Relaxed surfaces of CaV2O6 (Pmn21)

Miller indices refer to the conventional cell with roughly a = 5.0 Å, b = 5.1 Å, c = 9.2 Å. A slab's termination, or an adsorbate's site, needn't be the most stable one. Unless it was free, the lattice is the bulk crystal's, which may come from another functional.

A (112) slab (8 Ca, 48 O and 16 V atoms), relaxed in r2SCAN with the first 28 atoms held:
72
Lattice="7.1514 0 0 0.0128 11.4497 0 0 0 26.186" pbc="T T F"
Ca 4.403 4.286 11.203
V 2.628 7.287 11.328
V 6.211 7.276 11.328
Ca 4.527 9.937 11.295
V 2.719 1.501 11.404
V 6.288 1.499 11.393
O 0.824 1.937 11.584
O 4.402 1.961 11.573
O 0.946 7.553 11.739
O 4.524 7.558 11.714
O 2.561 0.814 13.008
O 6.16 0.806 12.999
O 2.647 3.753 13.112
O 6.194 3.778 13.095
O 2.757 6.457 13.091
O 6.355 6.467 13.097
O 2.7 9.449 13.149
O 6.305 9.437 13.177
Ca 0.821 2.052 13.996
V 2.629 5.043 14.121
V 6.197 5.054 14.12
Ca 0.945 7.704 14.088
V 2.718 10.716 14.185
V 6.302 10.718 14.197
O 0.832 11.177 14.366
O 4.406 11.154 14.376
O 0.942 5.325 14.506
O 4.515 5.32 14.531
O 4.503 8.723 7.643
O 6.895 7.46 7.653
O 2.045 9.807 7.706
O 6.662 10.205 7.744
O 2.441 1.647 7.773
O 6.442 1.63 7.825
O 2.395 7.055 7.771
O 4.417 3.619 7.966
O 0.829 3.845 8.049
V 2.647 3.141 8.31
V 6.199 3.121 8.327
V 2.903 8.54 8.272
V 6.121 8.767 8.28
Ca 0.963 0.051 8.727
Ca 0.835 5.97 8.845
O 2.673 3.04 9.992
O 6.121 3.041 10.011
O 2.875 8.646 10.082
O 6.206 8.703 10.095
O 2.765 0.187 10.408
O 6.238 0.197 10.395
O 2.67 5.932 10.391
O 6.161 5.942 10.355
O 2.306 1.531 15.582
O 6.229 7.246 15.629
O 2.724 7.262 15.584
O 2.568 10.076 15.738
O 6.429 4.189 15.753
O 6.195 10.078 15.772
O 2.903 4.181 15.968
O 5.983 1.567 16.372
Ca 4.347 11.412 16.735
V 2.48 2.65 16.812
Ca 4.561 5.617 17.005
V 2.681 8.177 16.977
V 6.259 8.256 16.953
V 6.442 3.035 17.058
O 4.378 9.013 17.144
O 0.882 8.619 17.175
O 0.951 2.89 17.678
O 3.519 1.9 17.825
O 5.42 3.742 18.124
O 2.97 7.035 18.104
O 5.916 7.217 18.158
